Relaxed structures: amorphous SiO2/HfO2 with an oxide layer of 50% Mo and 50% Pa

Each slab has the added oxide between SiO2 below and HfO2 above. Learned potentials melted, quenched and relaxed it. DFT then relaxed only its middle, for up to 12 steps.

A slab (Hf24Mo4O118Pa4Si24), relaxed in r2SCAN:
174
Lattice="10.5 0 0 0 10.5 0 0 0 30" pbc="T T F"
O 7.074 5.351 5.105
O 8.519 3.264 5.176
O 4.987 6.878 5.265
O 9.658 9.838 5.297
O 0.181 1.954 5.445
O 5.812 2.971 5.543
O 0.359 4.674 5.457
O 2.232 6.563 5.535
O 10.15 7.222 5.468
O 7.643 7.976 5.546
O 3.707 4.437 5.58
Si 7.146 3.866 5.774
Si 6.57 6.749 5.756
Si 9.993 3.36 5.868
Si 3.713 6.039 5.928
Si 0.732 6.16 6.037
Si 9.18 8.419 5.973
Si 0.029 0.477 6.096
O 3.584 1.677 6.188
Si 4.358 3.107 6.277
O 1.559 10.446 6.305
Si 2.772 0.63 7.147
O 6.54 6.491 7.344
O 7.267 3.893 7.398
O 9.779 0.637 7.541
O 9.819 3.483 7.479
O 3.912 6.239 7.532
O 9.44 8.628 7.592
O 0.684 6.24 7.667
O 3.672 9.899 7.748
O 4.418 3.445 7.848
O 2.139 1.494 8.375
Si 8.556 4.02 8.353
Si 5.299 6.483 8.356
Si 9.726 9.904 8.617
O 8.817 5.601 8.676
Si 10.268 6.279 9.005
O 5.235 7.988 8.956
Si 4.176 9.195 9.113
Si 4.719 3.774 9.422
O 5.491 5.231 9.398
O 0.557 10.169 9.484
O 8.424 10.165 9.528
Si 1.323 1.105 9.715
O 8.42 3.15 9.715
O 10.108 7.687 9.86
O 0.399 2.382 9.996
O 2.961 8.66 10.029
O 4.791 10.402 10.015
O 0.498 5.296 10.059
O 5.47 2.488 10.152
O 3.445 4.059 10.423
Si 9.538 2.67 10.806
O 2.224 0.816 11.012
Si 5.442 1.054 10.955
Si 8.349 10.454 11.123
O 6.848 0.439 11.439
O 9.196 1.277 11.549
Si 10.137 8.017 11.494
Si 0.204 5.164 11.649
O 8.945 9.1 11.802
O 9.763 3.864 11.876
Si 3.186 4.551 11.947
Pa 2.953 9.554 11.948
O 1.034 8.655 12.002
O 9.996 6.531 12.177
O 4.516 1.006 12.291
O 1.671 4.946 12.275
O 4.75 8.351 12.324
O 4.101 5.807 12.371
O 3.554 3.339 12.992
Si 4.438 7.102 13.284
O 2.735 0.229 13.875
Mo 3.601 1.789 13.993
O 3.137 7.748 14.068
O 5.525 6.593 14.391
O 8.322 7.869 14.381
O 0.359 4.246 14.555
O 5.128 1.671 14.894
O 9.145 0.168 15.275
O 2.558 2.382 15.322
O 0.823 8.226 15.252
Si 2.336 7.787 15.513
O 2.22 6.142 15.839
Pa 9.197 8.282 15.928
Mo 0.698 5.111 15.96
Mo 5.915 5.968 16.111
O 6.22 4.184 16.255
O 9.815 6.077 16.394
O 3.193 8.586 16.643
O 7.222 6.867 16.811
Mo 9.098 0.704 16.915
O 7.711 1.927 17.001
O 0.144 1.623 17.057
Pa 5.561 2.141 17.088
O 4.553 6.248 17.068
O 3.783 0.776 17.241
O 0.898 3.966 17.334
O 10.332 9.589 17.326
O 7.76 9.758 17.257
Hf 2.133 2.033 17.396
O 3.841 3.368 17.489
Pa 3.748 9.406 18.613
O 1.914 0.459 18.939
O 5.725 0.477 18.926
O 5.623 8.375 18.882
O 5.879 3.03 19.011
O 1.917 8.343 18.995
O 9.08 0.45 19.119
O 2.053 2.982 19.201
O 9.111 3.136 19.201
O 2.14 5.522 19.224
O 9.118 5.582 19.227
O 9.054 8.352 19.171
O 5.659 5.481 19.302
Hf 7.34 9.52 19.311
Hf 3.864 4.363 19.399
Hf 0.248 9.508 19.385
Hf 0.331 4.281 19.526
Hf 7.457 4.33 19.632
Hf 2.084 6.969 20.65
Hf 5.544 7.003 20.636
O 3.817 8.095 20.574
Hf 2.134 1.601 20.716
Hf 5.627 1.626 20.667
Hf 9.116 1.74 20.699
Hf 9.083 6.982 20.687
O 3.95 2.872 20.756
O 7.263 8.075 20.838
O 0.342 8.08 20.91
O 3.849 0.35 21.013
O 0.375 2.834 20.976
O 7.348 2.85 21.017
O 0.373 0.296 21.081
O 7.326 0.284 21.057
O 0.362 5.557 21.132
O 3.843 5.606 21.14
O 7.408 5.575 21.184
O 2.102 1.462 22.791
O 5.607 1.459 22.791
O 9.105 1.462 22.794
O 2.102 6.713 22.793
O 5.606 6.709 22.788
O 9.107 6.71 22.788
O 2.105 4.183 22.988
O 5.605 4.182 22.981
O 9.106 4.182 22.99
O 2.104 9.435 22.99
O 5.606 9.431 22.984
O 9.104 9.433 22.985
Hf 0.353 0.049 23.277
Hf 3.856 0.047 23.274
Hf 7.355 0.049 23.275
Hf 0.356 5.298 23.277
Hf 3.855 5.297 23.273
Hf 7.356 5.296 23.271
Hf 2.105 2.711 24.377
Hf 5.605 2.711 24.374
Hf 9.104 2.711 24.381
Hf 2.104 7.961 24.378
Hf 5.606 7.959 24.374
Hf 9.104 7.96 24.375
O 3.854 1.414 24.746
O 3.857 6.664 24.747
O 7.356 6.665 24.744
O 0.355 1.416 24.752
O 7.355 1.416 24.751
O 0.355 3.859 24.804
O 3.856 3.856 24.799
O 7.351 3.859 24.801
O 0.353 6.666 24.751
O 0.352 9.109 24.802
O 3.856 9.106 24.801
O 7.354 9.107 24.802

A slab (Hf24Mo4O118Pa4Si24), relaxed in r2SCAN:
174
Lattice="10.5 0 0 0 10.5 0 0 0 30" pbc="T T F"
O 1.726 0.815 5.115
O 8.563 4.352 5.169
O 8.873 7.211 5.249
O 9.904 9.843 5.237
O 4.494 1.259 5.314
O 7.326 1.817 5.439
O 9.898 2.016 5.474
O 2.766 3.223 5.497
O 5.592 3.574 5.721
Si 0.227 0.651 5.778
Si 2.967 1.622 5.808
Si 8.208 5.837 5.825
O 6.58 5.995 5.778
Si 8.563 2.838 5.855
Si 5.797 2.002 5.982
O 1.761 5.754 6.001
Si 9.53 8.482 6.064
Si 2.728 4.519 6.45
Si 5.654 4.928 6.586
O 0.451 7.987 6.618
O 4.114 5.325 6.712
Si 1.43 6.865 7.152
O 8.553 8.902 7.277
O 0.432 0.506 7.393
O 2.876 1.287 7.402
O 8.64 5.703 7.396
O 8.455 3.114 7.468
O 5.712 1.647 7.553
O 2.737 7.598 7.783
O 2.188 3.916 7.865
O 6.353 4.644 8.032
Si 7.969 4.474 8.243
Si 1.719 0.686 8.377
O 0.811 6.047 8.404
O 6.681 10.021 8.695
Si 8.082 9.222 8.775
Si 6.092 0.993 8.96
O 2.179 9.809 9.028
Si 1.692 4.853 9.085
Si 2.791 8.358 9.211
O 1.416 1.679 9.57
O 7.923 7.848 9.63
O 7.328 1.804 9.672
O 4.325 8.366 9.741
O 9.007 10.242 9.674
O 8.342 4.446 9.796
O 4.801 0.938 9.922
O 2.963 5.394 9.976
O 0.71 4.185 10.159
O 1.917 7.676 10.427
Si 8.584 1.115 10.456
O 9.87 1.964 10.818
Si 1.096 1.57 11.17
Si 2.616 6.423 11.212
Si 7.644 7.638 11.224
Si 4.663 8.381 11.341
Si 8.168 4.626 11.397
Si 4.222 0.845 11.451
O 2.757 1.434 11.594
O 7.501 6.078 11.607
O 6.233 8.306 11.621
Si 0.616 4.386 11.753
O 0.62 0.109 11.864
O 7.838 0.782 11.957
O 3.902 7.062 11.969
O 4.17 9.789 11.951
O 7.293 3.437 12.069
O 8.78 8.44 12.055
O 9.6 4.696 12.164
O 1.609 5.602 12.2
O 5.326 1.649 12.357
O 1.065 2.913 12.362
Si 6.875 1.98 12.65
Pa 9.777 9.874 13.215
O 9.574 1.777 13.58
O 0.622 8.176 13.865
O 7.045 1.967 14.28
Mo 0.554 2.246 14.39
O 1.325 0.695 14.527
O 8.542 7.435 14.694
O 1.295 3.832 14.935
O 8.718 10.011 14.994
O 2.869 7.036 15.076
Mo 1.267 7.632 15.431
O 6.247 10.009 15.647
O 6.08 7.517 15.737
Mo 7.6 8.411 15.718
Mo 6.749 1.18 15.957
O 10.266 2.244 16.088
O 0.393 6.273 16.111
O 0.946 9.09 16.467
O 5.39 1.899 16.617
O 5.503 4.986 16.837
Pa 4.397 6.45 16.883
Pa 0.728 4.141 17.136
O 7.994 1.169 17.262
O 8.241 8.346 17.354
Pa 0.233 0.452 17.483
O 2.621 4.969 17.468
O 3.296 8.076 17.471
O 1.949 1.537 17.594
O 9.336 4.472 17.751
O 10.037 1.991 18.798
O 9.419 10.024 19.078
O 1.395 3.541 19.199
O 4.178 6.488 19.218
O 6.833 6.642 19.168
O 1.478 10.038 19.176
O 4.035 10.157 19.244
O 4.036 3.103 19.294
O 7.149 3.094 19.327
Hf 8.117 5.003 19.34
O 9.345 6.68 19.311
O 6.886 10.089 19.337
O 1.635 6.616 19.381
Hf 2.991 1.343 19.463
Hf 8.095 1.262 19.513
Hf 2.936 8.327 19.467
Hf 8.14 8.323 19.539
Hf 2.933 4.864 19.674
O 9.593 4.627 20.699
Hf 0.228 2.975 20.777
Hf 5.563 3.102 20.759
Hf 0.246 6.578 20.78
Hf 5.558 6.575 20.796
Hf 0.222 10.042 20.827
Hf 5.467 10.108 20.785
O 4.379 8.318 20.927
O 4.415 1.37 21.022
O 9.583 8.399 21.043
O 9.525 1.294 21.076
O 1.679 1.386 21.088
O 4.418 4.835 21.102
O 6.889 1.348 21.222
O 6.939 4.916 21.175
O 6.904 8.296 21.222
O 1.629 8.409 21.215
O 1.623 4.849 21.294
O 0.516 3.098 22.889
O 5.766 3.098 22.895
O 0.514 6.6 22.89
O 5.764 6.601 22.895
O 0.514 10.098 22.89
O 5.763 10.099 22.896
O 3.045 3.099 23.089
O 8.293 3.1 23.093
O 3.043 6.599 23.089
O 8.291 6.602 23.093
O 3.042 10.1 23.09
O 8.291 10.1 23.093
Hf 1.931 1.35 23.373
Hf 7.18 1.35 23.381
Hf 1.932 4.848 23.374
Hf 7.181 4.85 23.379
Hf 1.93 8.349 23.374
Hf 7.178 8.351 23.383
Hf 4.517 3.098 24.479
Hf 9.769 3.099 24.477
Hf 4.514 6.598 24.48
Hf 9.767 6.6 24.477
Hf 4.514 10.099 24.48
Hf 9.767 10.099 24.477
O 0.562 1.35 24.845
O 0.563 4.847 24.845
O 5.811 4.849 24.85
O 0.562 8.35 24.848
O 5.811 1.349 24.852
O 3.369 1.35 24.902
O 8.622 1.35 24.906
O 3.37 4.849 24.904
O 8.623 4.852 24.905
O 3.369 8.349 24.901
O 5.81 8.349 24.855
O 8.622 8.351 24.906

A slab (Hf24Mo4O118Pa4Si24), relaxed in r2SCAN:
174
Lattice="10.5 0 0 0 10.5 0 0 0 30" pbc="T T F"
O 9.453 1.031 5.119
O 2.692 1.472 5.131
O 0.976 9.902 5.111
O 9.105 8.671 5.317
O 3.424 9.337 5.304
O 3.265 4.152 5.354
O 4.354 6.725 5.377
O 8.498 3.562 5.5
Si 9.963 10.041 5.63
O 0.69 3.065 5.749
Si 2.359 10.477 5.726
O 5.934 4.643 5.789
O 8.193 6.123 5.844
Si 9.647 2.476 5.914
Si 2.338 2.895 5.881
Si 4.397 5.188 5.992
Si 4.208 8.184 6.124
Si 7.524 4.675 6.229
O 5.645 8.907 6.402
Si 8.807 7.499 6.451
O 10.143 7.243 7.314
O 9.979 10.101 7.252
O 2.252 0.192 7.358
O 2.799 2.696 7.438
O 9.347 2.107 7.477
O 3.351 7.867 7.477
O 7.481 0.161 7.604
O 3.961 5.355 7.56
O 7.769 8.031 7.558
Si 6.704 9.219 7.587
O 7.533 4.379 7.815
Si 9.003 0.622 8.034
Si 2.952 1.328 8.303
Si 3.072 6.487 8.312
O 1.5 6.109 8.446
O 4.458 0.77 8.566
Si 0.001 6.546 8.7
O 9.657 5.207 8.953
O 5.992 9.277 9.058
Si 8.275 4.443 9.268
O 9.081 0.514 9.627
Si 5.492 0.208 9.651
O 2.194 1.417 9.739
O 3.633 6.719 9.798
O 8.538 3.001 9.901
O 6.598 1.31 10
O 10.339 7.579 9.951
Si 8.128 1.557 10.452
O 7.54 5.202 10.507
O 4.808 10.364 11.091
Si 1.782 1.905 11.234
O 2.27 3.456 11.336
O 0.653 5.634 11.376
Si 3.66 7.047 11.362
O 0.195 1.877 11.537
Si 10.337 7.036 11.478
O 5.228 7.448 11.717
O 2.921 8.418 11.811
O 8.284 1.313 12.024
O 8.794 6.9 12.021
Si 1.836 4.812 12.11
Si 7.939 5.467 12.07
O 3.159 5.743 12.165
Mo 5.399 9.166 12.368
O 2.38 1.007 12.468
O 0.433 7.956 12.644
O 7.052 9.39 12.67
Si 9.741 1.314 12.763
O 8.954 4.541 12.907
O 6.566 5.619 12.894
O 10.249 10.341 13.221
Pa 1.971 9.531 13.495
O 1.335 4.356 13.584
O 4.537 2.793 13.785
O 4.509 9.45 13.82
O 9.693 2.26 14.041
Pa 9.372 8.214 14.422
Si 6.521 6.076 14.453
O 2.592 7.171 14.454
Pa 2.926 2.704 14.631
Hf 10.012 4.139 14.577
O 7.448 7.42 14.561
O 5.057 6.504 14.952
O 0.826 8.834 15.037
O 2.652 0.32 15.123
O 7.197 4.895 15.31
O 10.01 6.267 15.259
O 1.087 2.918 15.728
O 3.309 4.677 15.882
Mo 3.435 6.843 15.91
O 3.698 8.522 16.449
O 9.308 8.52 16.467
O 9.395 3.763 16.62
O 3.655 2.113 16.688
O 7.801 0.437 16.761
Hf 3.216 0.068 17.054
O 1.906 6.636 17.083
Hf 7.651 4.626 17.21
Pa 10.337 7.042 17.543
Hf 0.404 2.66 17.611
O 4.743 6.038 17.612
O 1.451 0.866 17.715
O 5.9 3.616 17.742
Hf 3.808 3.958 17.651
O 5.191 10.452 17.706
O 8.406 6.332 17.797
Mo 6.904 0.087 18.15
O 1.73 3.835 18.455
O 7.589 9.155 18.949
O 2.623 9.393 18.861
O 8.251 3.907 19.043
O 10.051 1.553 19.145
O 4.104 2.296 19.182
Si 4.887 6.158 19.235
O 10.307 8.688 19.213
O 7.186 1.48 19.329
O 0.065 5.891 19.463
Hf 0.885 10.384 19.503
O 3.671 5.063 19.568
Hf 6.298 3.393 19.732
O 6.212 5.398 19.796
O 4.782 7.63 19.853
Hf 1.695 4.897 20.348
Hf 8.956 5.039 20.623
Hf 3.343 8.663 20.673
Hf 8.771 8.809 20.699
O 4.61 0.117 20.783
Hf 8.846 1.534 20.803
Mo 3.895 1.756 20.89
O 10.493 3.858 20.941
O 2.248 6.949 21.108
O 8.241 6.923 21.114
O 10.077 10.409 21.067
O 2.188 10.479 21.147
O 2.461 3.085 21.186
O 7.747 3.32 21.284
O 7.638 10.408 21.273
O 5.19 2.884 21.364
O 3.612 1.621 22.884
O 8.863 1.62 22.886
O 3.612 5.114 22.882
O 8.861 5.117 22.887
O 3.611 8.62 22.88
O 8.86 8.618 22.885
O 1.084 1.623 23.081
O 6.334 1.615 23.074
O 1.083 5.119 23.078
O 6.334 5.112 23.079
O 1.083 8.62 23.08
O 6.333 8.614 23.076
Hf 2.202 3.371 23.368
Hf 7.452 3.365 23.367
Hf 2.197 6.868 23.364
Hf 7.448 6.864 23.368
Hf 2.199 10.371 23.366
Hf 7.449 10.366 23.367
Hf 4.866 1.614 24.468
Hf 10.115 1.62 24.471
Hf 4.863 5.112 24.468
Hf 10.114 5.117 24.471
Hf 4.861 8.614 24.465
Hf 10.111 8.617 24.47
O 3.571 3.369 24.844
O 8.82 3.368 24.844
O 3.567 6.869 24.835
O 8.816 6.871 24.842
O 3.568 10.366 24.839
O 8.818 10.368 24.842
O 0.763 3.371 24.897
O 6.013 3.361 24.893
O 0.759 6.867 24.893
O 6.008 6.862 24.892
O 0.76 10.37 24.892
O 6.01 10.364 24.889

A slab (Hf24Mo4O118Pa4Si24), relaxed in r2SCAN:
174
Lattice="10.5 0 0 0 10.5 0 0 0 30" pbc="T T F"
O 9.097 1.572 5.032
O 8.231 4.339 5.12
O 7.171 6.848 5.122
O 8.261 9.441 5.177
O 0.413 10.182 5.421
Si 9.341 0.075 5.683
Si 8.939 3.014 5.823
O 5.529 4.785 5.792
Si 7.1 5.345 5.802
Si 7.196 8.347 5.809
O 5.653 8.899 5.827
O 3.192 10.084 5.772
O 5.599 0.946 6.006
O 2.897 3.779 6.245
O 10.487 3.394 6.334
Si 4.717 10.113 6.392
Si 1.708 10.411 6.404
O 1.726 1.472 6.843
O 7.702 2.66 6.847
Si 1.526 3.075 6.908
Si 4.393 4.19 6.85
Si 6.295 1.896 7.144
O 9.164 0.213 7.3
O 7.702 8.119 7.339
O 7.541 5.536 7.362
O 5.116 2.912 7.546
O 1.435 9.415 7.661
O 4.487 10.1 8.002
O 4.138 5.215 8.083
O 6.744 0.899 8.336
Si 7.386 6.855 8.305
O 1.603 3.578 8.441
Si 8.28 0.438 8.621
O 5.848 6.997 8.804
O 9.002 1.73 9.263
Si 1.494 9.404 9.267
Si 4.934 5.794 9.375
Si 4.237 10.438 9.546
O 8.381 7.078 9.592
O 8.032 9.696 9.63
O 1.728 7.904 9.814
O 2.648 10.391 9.77
O 0.169 10.073 9.887
O 4.628 1.436 9.98
Si 1.456 3.83 10.04
O 5.966 4.772 10.119
O 1.387 5.411 10.391
O 3.85 6.374 10.405
O 4.871 9.32 10.506
Si 8.206 8.387 10.579
Si 9.222 2.332 10.729
O 0.113 3.173 10.683
O 2.827 3.285 10.716
Si 2.292 6.703 10.735
O 7.912 3.21 11.115
Si 3.97 2.255 11.213
Si 6.505 3.943 11.418
O 6.901 8.066 11.48
Si 10.232 10.17 11.458
O 9.386 8.781 11.638
O 9.371 1.033 11.709
O 5.242 3.019 11.877
Si 5.603 8.933 11.878
O 3.312 1.237 12.255
O 2.275 7.126 12.309
O 1.04 10.24 12.376
O 6.107 10.314 12.584
O 6.758 4.888 12.73
O 4.683 8.096 12.899
Si 2.164 0.58 13.192
Si 3.448 7.178 13.443
O 3.998 5.62 13.55
O 1.393 1.889 13.87
O 7.391 1.898 14.084
Mo 5.587 4.915 14.213
O 2.873 10.065 14.166
Mo 6.596 0.424 14.276
O 5.242 3.415 14.878
O 7.658 9.645 14.88
O 3.055 7.562 14.958
O 5.1 0.53 15.212
O 1.133 4.748 15.199
Mo 1.274 2.976 15.38
O 6.181 5.878 15.481
Hf 3.721 9.561 15.912
O 2.775 2.854 16.291
O 0.047 2.486 16.422
O 5.502 8.54 16.415
O 2.136 0.229 16.622
O 0.572 7.764 16.61
O 9.798 10.079 16.606
Pa 1.893 6.356 16.834
O 7.21 1.057 16.967
O 8.498 7.076 17.104
Pa 8.089 9.142 17.089
O 8.184 3.74 17.256
O 2.95 8.274 17.422
O 3.765 5.772 17.665
Hf 0.899 9.498 17.738
Hf 4.982 7.409 17.912
O 4.254 0.062 17.961
Hf 2.948 1.643 17.989
O 4.723 2.864 18.145
Mo 7.546 2.293 18.156
Hf 8.339 5.557 18.34
O 0.544 5.546 18.375
O 6.464 6.362 18.708
O 9.593 9.018 18.823
O 6.64 9.012 18.854
O 1.357 0.638 18.99
O 8.963 1.638 18.952
O 2.317 3.466 19.107
O 6.861 3.964 19.244
O 1.416 8.189 19.519
O 6.556 1.219 19.64
Pa 4.418 4.02 19.73
O 4.531 8.014 19.861
Hf 4.829 10.337 19.863
O 9.347 4.455 19.951
O 3.643 1.552 20.136
Hf 0.891 4.564 20.171
O 8.473 6.753 20.213
O 3.031 5.641 20.504
Hf 10.054 8.087 20.53
Hf 6.724 7.824 20.602
Hf 1.832 0.881 20.91
Hf 2.713 7.681 20.903
Pa 8.183 0.708 21.009
O 3.15 9.728 21.032
Hf 7.561 4.406 21.054
O 8.381 9.159 21.132
O 0.812 2.67 21.285
O 5.647 3.221 21.334
O 0.612 6.395 21.307
O 6.084 6.033 21.375
O 5.995 9.706 21.408
O 0.378 9.859 21.395
O 8.364 2.596 21.509
O 1.857 0.944 23.013
O 7.109 0.951 23.02
O 1.859 4.447 23.014
O 7.109 4.441 23.02
O 1.859 7.945 23.018
O 7.108 7.945 23.019
O 4.581 0.947 23.209
O 9.83 0.945 23.209
O 4.581 4.445 23.212
O 9.831 4.447 23.211
O 4.582 7.945 23.213
O 9.83 7.946 23.212
Hf 0.446 2.696 23.495
Hf 5.699 2.696 23.505
Hf 0.447 6.197 23.501
Hf 5.696 6.194 23.502
Hf 0.446 9.696 23.499
Hf 5.696 9.697 23.5
Hf 3.109 0.944 24.598
Hf 8.362 0.945 24.603
Hf 3.109 4.443 24.601
Hf 8.362 4.444 24.604
Hf 3.11 7.944 24.602
Hf 8.361 7.945 24.603
O 1.815 2.696 24.968
O 4.257 2.693 25.027
O 7.066 2.699 24.983
O 9.51 2.694 25.024
O 1.815 6.196 24.976
O 4.257 6.194 25.027
O 7.066 6.197 24.975
O 9.508 6.195 25.026
O 1.815 9.7 24.973
O 4.256 9.695 25.024
O 7.066 9.699 24.973
O 9.508 9.696 25.027

A slab (Hf24Mo4O118Pa4Si24), relaxed in r2SCAN:
174
Lattice="10.5 0 0 0 10.5 0 0 0 31" pbc="T T F"
O 8.393 4.509 5.464
O 8.244 7.063 5.454
O 7.973 9.884 5.538
O 0.347 5.81 5.675
O 7.394 2.097 5.806
O 5.726 4.216 5.939
O 3.001 4.612 5.968
Si 9.213 5.822 5.99
O 9.852 1.128 6.142
Si 7.237 3.66 6.242
Si 8.248 0.815 6.315
Si 8.273 8.459 6.295
O 0.649 3.451 6.386
Si 1.443 4.853 6.478
O 4.195 2.248 6.575
Si 4.308 3.884 6.662
O 9.821 8.393 6.732
Si 0.405 1.994 7.022
O 1.873 1.411 7.273
O 1.326 9.439 7.542
O 9.158 5.789 7.617
Si 3.43 1.327 7.663
O 7.431 8.527 7.711
O 3.8 10.243 7.767
O 7.784 0.582 7.868
O 7.485 3.846 7.855
O 1.698 5.361 8.009
Si 0.031 8.687 8.135
O 4.382 4.26 8.266
O 3.086 7.684 8.329
O 10.147 2.132 8.418
Si 2.68 9.255 8.39
Si 8.338 4.94 8.713
Si 7.905 9.722 8.749
Si 1.965 6.646 8.948
O 0.535 7.417 9.005
O 3.798 1.893 9.135
O 9.495 9.501 9.079
O 7.322 5.866 9.542
Si 4.341 3.338 9.641
O 9.5 4.308 9.67
Si 9.689 2.705 9.838
O 2.462 9.735 9.908
O 7.13 9.703 10.144
O 8.232 2.29 10.422
O 5.759 3.055 10.372
O 2.211 6.144 10.434
O 3.394 3.922 10.811
O 0.308 2.134 10.855
Si 6.887 6.055 11.095
Si 7.073 3.024 11.302
O 5.313 6.32 11.282
Si 2.475 9.681 11.494
Si 2.66 5.136 11.611
O 7.59 7.451 11.626
Si 6.861 8.935 11.562
O 5.279 8.73 11.68
O 7.343 4.588 11.757
O 1.026 10.222 11.973
O 3.5 0.359 12.112
O 2.928 8.291 12.095
Si 0.359 1.181 12.159
Si 4.369 7.393 12.259
O 1.452 4.489 12.492
O 6.972 2.06 12.637
O 9.4 1 12.738
O 3.438 6.019 12.69
O 7.411 9.891 12.769
O 1.262 2.003 13.231
Si 7.909 0.848 13.29
O 4.381 2.677 13.627
Si 1.038 3.549 13.722
Mo 3.927 0.885 13.784
O 5.527 5.134 13.827
O 4.899 7.657 13.871
O 10.004 3.881 14.16
O 5.273 0.018 14.276
O 7.807 6.318 14.399
O 0.315 6.44 14.703
Mo 5.36 3.774 14.811
O 8.007 1.038 14.908
O 2.686 0.511 14.985
O 1.948 3.543 15.098
O 7.054 3.507 15.142
Pa 6.022 7.064 15.414
Pa 8.941 5.128 15.521
O 2.257 8.334 15.574
O 10.184 9.119 15.8
Mo 0.629 7.618 15.937
O 0.013 1.805 16.065
O 7.258 8.542 16.075
O 4.562 2.002 16.205
O 4.638 4.679 16.218
Pa 1.885 1.979 16.593
Hf 8.556 1.719 16.694
O 7.181 5.766 16.857
O 9.634 7.014 17.029
O 4.436 7.197 17.049
O 8.929 3.757 17.123
O 4.669 10.016 17.226
O 7.103 0.29 17.304
Hf 3.126 8.784 17.351
Hf 8.686 8.948 17.351
Mo 5.51 1.124 17.49
O 1.739 6.873 17.535
O 6.685 2.671 17.611
O 1.887 10.38 17.664
O 2.469 3.77 17.79
Hf 3.553 5.503 17.777
O 9.47 0.271 17.953
Hf 7.11 4.49 18.48
O 0.855 2.011 18.762
O 5.138 4.96 18.988
O 7.575 8.704 19.04
O 4.782 1.459 19.085
O 10.34 8.536 19.216
Hf 0.609 0.101 19.348
O 2.897 8.246 19.276
O 0.131 5.222 19.377
Hf 1.393 3.676 19.688
O 2.68 5.549 19.724
Hf 1.128 7.016 19.743
O 8.107 3.476 19.824
O 7.864 6.074 19.895
O 2.542 0.18 20.555
Pa 8.431 8.014 20.691
O 2.933 3.249 20.816
Hf 9.203 4.69 20.851
Hf 4.272 5.01 20.938
Hf 4.066 1.537 20.999
O 10.17 0.112 21.086
Hf 3.573 8.767 21.115
O 10.043 6.679 21.329
O 4.735 7.006 21.289
O 5.288 3.326 21.385
O 0.241 3.443 21.366
O 1.813 7.729 21.565
O 4.967 10.308 21.607
O 7.166 7.756 22.417
O 9.449 8.719 22.708
O 8.934 4.662 22.849
O 3.83 5.122 22.987
Hf 10.255 0.152 23.061
O 3.847 1.743 23.146
O 6.461 1.741 23.096
O 9.168 1.845 23.124
O 6.358 5.188 23.105
O 3.897 8.592 23.111
O 1.076 5.215 23.329
Hf 0.406 7.211 23.312
Hf 5.337 3.469 23.482
Hf 5.443 7.002 23.512
Hf 0.005 3.413 23.589
O 1.148 1.556 23.654
Hf 5.244 0.182 23.825
O 1.169 9.16 23.859
Hf 8.019 8.424 24.184
O 6.043 8.95 24.314
Hf 7.93 5.116 24.508
O 9.322 6.848 24.52
Hf 2.624 5.218 24.632
O 8.758 10.323 24.623
Hf 7.798 1.802 24.66
Hf 2.723 1.938 24.793
Hf 2.864 8.565 24.769
O 3.97 3.539 25.022
O 6.691 3.554 24.99
O 4.049 6.83 25.031
O 6.892 6.79 25.01
O 9.166 3.472 25.142
O 1.594 6.973 25.073
O 3.425 0.019 25.217
O 1.493 3.548 25.194
O 6.181 0.859 25.4
